Relaxed surfaces of CsSi3P2 (C2/m)

Miller indices refer to the conventional cell with roughly a = 12.8 Å, b = 3.6 Å, c = 25.8 Å, beta = 103.9°. A slab's termination, or an adsorbate's site, needn't be the most stable one. Unless it was free, the lattice is the bulk crystal's, which may come from another functional.

A (51-5) slab (20 Cs, 40 P and 60 Si atoms), relaxed in r2SCAN+rVV10 with the first 48 atoms held:
120
Lattice="11.1057 0 0 3.7554 25.6453 0 0 0 26.2946" pbc="T T F"
P 6.634 5.197 11.287
P 10.764 18.062 11.322
Si 1.863 2.192 11.447
Si 9.804 11.206 11.386
P 5.547 11.705 11.548
P 7.457 24.519 11.597
Si 8.65 1.898 11.689
Si 3.74 13.047 11.864
Cs 4.658 19.217 11.885
Cs 9.497 21.665 11.941
Si 14.3 24.165 11.933
Si 10.526 13.402 11.967
Si 4.96 4.088 12.316
Cs 9.763 6.589 12.308
Si 8.734 14.852 12.282
Cs 3.496 9.037 12.363
Si 4.415 15.206 12.385
Si 6.855 0.71 12.56
P 0.697 3.735 12.651
P 2.608 16.548 12.7
Si 2.536 0.417 12.802
P 8.496 10.192 12.926
Si 9.456 17.047 12.863
P 12.625 23.057 12.962
P 3.666 5.631 13.333
Si 6.835 11.641 13.432
P 7.795 18.497 13.368
Si 10 2.626 13.493
P 2.578 12.14 13.594
P 4.488 24.953 13.643
Si 5.681 2.333 13.735
Si 11.877 13.482 13.91
Cs 12.795 19.652 13.931
Si 7.557 13.837 14.013
Cs 6.528 22.099 13.987
Si 11.331 24.6 13.979
Si 5.765 15.287 14.328
Si 1.991 4.523 14.362
Cs 6.795 7.024 14.354
Cs 11.633 9.471 14.409
Si 12.552 15.641 14.431
Si 3.886 1.145 14.605
P 8.834 4.17 14.697
P 10.745 16.983 14.746
Si 10.673 0.851 14.847
Si 6.487 17.482 14.909
P 5.527 10.626 14.972
P 9.657 23.492 15.008
Cs 11.009 7.934 7.517
Cs 5.051 5.038 7.866
Si 2.45 0.517 8.285
Si 4.491 13.463 8.391
P 3.19 9.137 8.64
P 6.669 2.14 8.692
Si 11.222 3.759 8.686
P 8.652 15.619 8.697
P 8.141 22.991 8.821
Si 7.677 0.162 9.102
P 9.308 4.711 9.056
Si 9.769 13.849 9.061
P 2.58 17.175 9.116
Si 4.049 15.549 9.326
Cs 7.934 18.926 9.259
Cs 12.774 21.524 9.29
P 8.611 11.919 9.408
Si 4.477 1.486 9.451
Si 0.606 1.564 9.531
Si 1.936 10.541 9.546
P 10.015 23.933 9.479
Cs 6.745 8.945 9.729
Si 6.337 24.222 9.688
Si 2.618 12.853 9.803
Si 6.46 12.9 9.856
Si 11.819 14.245 10.167
Si 7.773 3.561 10.264
Si 9.828 0.311 10.414
Cs 1.917 6.257 10.385
Si 7.36 14.937 10.408
P 3.677 3.264 10.612
P 4.621 22.883 10.611
P 11.319 9.711 10.689
P 5.624 16.314 10.751
Si 12.351 16.523 10.792
Si 9.209 25.596 10.866
Si 7.082 3.092 15.428
Si 3.94 12.165 15.502
P 10.668 12.375 15.544
P 4.972 18.978 15.605
P 11.67 5.805 15.684
P 12.614 25.425 15.683
Si 2.707 2.732 15.881
Si 8.931 13.752 15.887
Cs 14.374 22.431 15.909
Si 8.519 25.128 16.031
Si 4.473 14.444 16.128
Si 9.831 15.788 16.439
Si 2.567 15.835 16.491
Si 9.954 4.466 16.607
Cs 9.547 19.744 16.566
Si 3.249 18.147 16.749
Si 0.824 1.479 16.764
Si 8.059 1.557 16.843
P 6.276 4.755 16.816
P 7.68 16.769 16.886
Cs 3.517 7.164 17.005
Cs 8.357 9.762 17.035
Si 12.242 13.14 16.969
Si 4.859 2.881 17.192
P 2.606 11.514 17.179
Si 6.522 14.84 17.233
P 6.984 23.977 17.239
P 8.15 5.697 17.474
P 5.867 0.903 17.603
P 7.639 13.07 17.598
Si 5.069 24.93 17.608
P 13.101 19.552 17.654
Si 11.8 15.225 17.904
Si 10.086 2.526 18.01
Cs 11.24 23.651 18.429
Cs 5.282 20.754 18.778

A (510) slab (20 Cs, 40 P and 60 Si atoms), relaxed in r2SCAN+rVV10 with the first 48 atoms held:
120
Lattice="11.1057 0 0 -3.6122 25.6038 0 0 0 26.3025" pbc="T T F"
Cs 9.434 6.574 11.337
Si 4.636 8.954 11.307
P 5.258 20.444 11.339
Si 7.929 1.638 11.365
P 3.666 1.18 11.532
Si 6.535 12.357 11.536
P 0.378 9.346 11.656
Si 2.215 12.64 11.772
P 8.565 15.683 11.939
Cs -0.84 19.157 11.896
Si -1.749 25.431 11.861
Si 5.038 25.066 11.965
P 3.328 7.408 12.314
Si 3.242 23.629 12.288
Cs 1.626 3.934 12.357
Si -1.076 23.263 12.393
Si -1.429 10.45 12.481
P 0.408 13.745 12.598
Si 5.358 10.734 12.717
P -2.88 21.911 12.722
P 6.634 2.647 12.914
Si 7.257 14.137 12.946
Cs 2.458 16.517 12.917
Si 3.963 21.453 12.888
Si 4.96 1.219 13.414
Cs 6.465 6.155 13.386
Si 1.667 8.535 13.357
P 2.289 20.025 13.389
P 0.697 0.761 13.581
Si 3.566 11.938 13.585
P 8.515 8.927 13.705
Si -0.754 12.222 13.821
Cs 7.297 18.738 13.945
Si 6.387 25.013 13.91
P 5.596 15.264 13.988
Si 2.069 24.647 14.014
Si 0.274 23.21 14.338
Cs 9.763 3.515 14.406
P 0.359 6.989 14.363
Si 7.061 22.844 14.442
Si 6.708 10.031 14.53
P 8.545 13.326 14.647
Si 2.389 10.315 14.767
P 5.257 21.492 14.771
Si 0.995 21.034 14.937
P 3.666 2.228 14.963
Si 4.288 13.718 14.995
Cs -0.51 16.098 14.966
Cs 0.833 13.698 6.805
Cs 9.262 1.963 6.939
P 7.613 13.357 8.055
Si -0.979 25.033 8.337
P 9.624 9.058 8.454
Si 3.797 12.179 8.605
P 1.418 3.596 8.737
Cs 1.633 7.222 8.761
Si -0.389 11.027 8.808
P 3.261 22.8 8.842
P -3.009 21.45 9.011
Si 4.311 24.646 8.985
Si 5.999 12.619 9.281
Si 2.364 15.664 9.348
Si -1.457 22.963 9.295
P 6.702 0.946 9.397
Si -1.782 12.843 9.458
Cs 2.344 19.567 9.489
Si 7.81 9.364 9.606
P 3.415 10.104 9.602
Cs 6.129 16.64 9.64
Si 0.154 2.255 9.687
Cs 4.955 4.035 9.766
P 0.293 16.093 9.816
Si -2.856 25.539 9.803
Si 0.962 25.573 9.842
P 6.255 7.906 10.087
Si 6.321 24.2 10.184
P 3.382 13.875 10.286
Si 1.444 10.873 10.427
Si 1.838 23.523 10.425
P 9.435 3.087 10.62
Si 8.351 11.24 10.813
Si 6.858 21.952 10.818
P 0.079 22.159 10.759
Si -0.923 14.523 10.934
Si 9.846 8.149 15.369
P 8.845 0.513 15.543
Si 2.065 0.72 15.484
Si 0.573 11.432 15.489
P -0.511 19.585 15.683
Si 7.48 11.799 15.876
Si 3.474 24.753 15.878
P 5.541 8.797 16.017
Si -1.01 24.075 16.119
P 2.669 14.766 16.216
P 8.63 6.579 16.487
Cs 3.968 18.636 16.536
Si -2.939 22.737 16.499
Si 4.349 22.703 16.461
Si -2.337 20.417 16.616
Cs 2.794 6.032 16.662
P 5.508 12.568 16.7
Si 1.114 13.308 16.697
Cs 6.58 3.105 16.813
Si -0.401 9.829 16.844
P 2.221 21.726 16.906
Si 6.559 7.008 16.954
Si 2.925 10.053 17.021
Si 6.768 25.313 17.007
P 0.827 1.222 17.292
Si 1 23.63 17.317
Si 9.312 11.645 17.495
Cs 7.291 15.45 17.541
P 2.051 25.476 17.46
P 7.505 19.076 17.565
Si 5.127 10.493 17.698
P -0.7 13.614 17.848
Si 6.29 23.242 17.965
P 1.311 9.315 18.247
Cs -0.339 20.709 19.363
Cs 8.091 8.974 19.497

A (510) slab (20 Cs, 40 P and 60 Si atoms), relaxed in r2SCAN+rVV10 with the first 48 atoms held:
120
Lattice="11.1057 0 0 -3.6122 25.6038 0 0 0 26.3025" pbc="T T F"
Cs 9.434 6.574 11.337
Si 4.636 8.954 11.307
P 5.258 20.444 11.339
Si 7.929 1.638 11.365
P 3.666 1.18 11.532
Si 6.535 12.357 11.536
P 0.378 9.346 11.656
Si 2.215 12.64 11.772
P 8.565 15.683 11.939
Cs -0.84 19.157 11.896
Si -1.749 25.431 11.861
Si 5.038 25.066 11.965
P 3.328 7.408 12.314
Si 3.242 23.629 12.288
Cs 1.626 3.934 12.357
Si -1.076 23.263 12.393
Si -1.429 10.45 12.481
P 0.408 13.745 12.598
Si 5.358 10.734 12.717
P -2.88 21.911 12.722
P 6.634 2.647 12.914
Si 7.257 14.137 12.946
Cs 2.458 16.517 12.917
Si 3.963 21.453 12.888
Si 4.96 1.219 13.414
Cs 6.465 6.155 13.386
Si 1.667 8.535 13.357
P 2.289 20.025 13.389
P 0.697 0.761 13.581
Si 3.566 11.938 13.585
P 8.515 8.927 13.705
Si -0.754 12.222 13.821
Cs 7.297 18.738 13.945
Si 6.387 25.013 13.91
P 5.596 15.264 13.988
Si 2.069 24.647 14.014
Si 0.274 23.21 14.338
Cs 9.763 3.515 14.406
P 0.359 6.989 14.363
Si 7.061 22.844 14.442
Si 6.708 10.031 14.53
P 8.545 13.326 14.647
Si 2.389 10.315 14.767
P 5.257 21.492 14.771
Si 0.995 21.034 14.937
P 3.666 2.228 14.963
Si 4.288 13.718 14.995
Cs -0.51 16.098 14.966
Cs 0.859 13.676 6.819
Cs 9.194 2.094 6.963
P 7.615 13.347 8.052
Si -0.977 25.036 8.338
P 9.626 9.052 8.463
Si 3.801 12.174 8.603
P 1.406 3.599 8.729
Cs 1.635 7.226 8.762
Si -0.384 11.018 8.81
P 3.269 22.802 8.845
P -3.007 21.454 9.014
Si 4.314 24.654 8.978
Si 6.004 12.612 9.283
Si -1.453 22.966 9.297
P 6.7 0.95 9.398
Si 2.362 15.666 9.35
Si -1.774 12.842 9.453
Cs 2.345 19.562 9.483
Si 7.808 9.367 9.607
P 3.414 10.101 9.598
Cs 6.118 16.618 9.646
Si 0.153 2.251 9.683
Cs 4.942 4.047 9.778
P 0.295 16.103 9.83
Si -2.854 25.538 9.803
Si 0.964 25.573 9.843
P 6.257 7.906 10.09
Si 6.32 24.202 10.181
P 3.378 13.871 10.279
Si 1.444 10.873 10.427
Si 1.841 23.522 10.423
P 9.437 3.085 10.624
Si 8.355 11.244 10.812
Si 6.858 21.953 10.821
P 0.082 22.159 10.76
Si -0.921 14.523 10.932
Si 9.845 8.149 15.37
P 8.842 0.513 15.543
Si 2.066 0.718 15.482
Si 0.569 11.427 15.49
P -0.514 19.587 15.679
Si 7.479 11.799 15.876
Si 3.471 24.754 15.88
P 5.545 8.8 16.023
Si -1.008 24.074 16.122
P 2.667 14.766 16.212
P 8.629 6.569 16.473
Cs 3.981 18.625 16.524
Si -2.94 22.738 16.5
Si 4.348 22.703 16.459
Si -2.335 20.421 16.619
Cs 2.805 6.054 16.656
P 5.509 12.571 16.705
Si 1.115 13.305 16.695
Cs 6.579 3.11 16.82
Si -0.408 9.83 16.85
P 2.224 21.722 16.904
Si 6.561 7.006 16.952
Si 2.92 10.06 17.02
Si 6.764 25.31 17.006
P 0.825 1.218 17.289
Si 0.998 23.622 17.324
Si 9.308 11.654 17.493
Cs 7.288 15.446 17.541
P 2.042 25.474 17.457
P 7.518 19.073 17.573
Si 5.122 10.498 17.699
P -0.702 13.62 17.84
Si 6.288 23.24 17.965
P 1.309 9.325 18.251
Cs -0.271 20.578 19.34
Cs 8.065 8.996 19.483
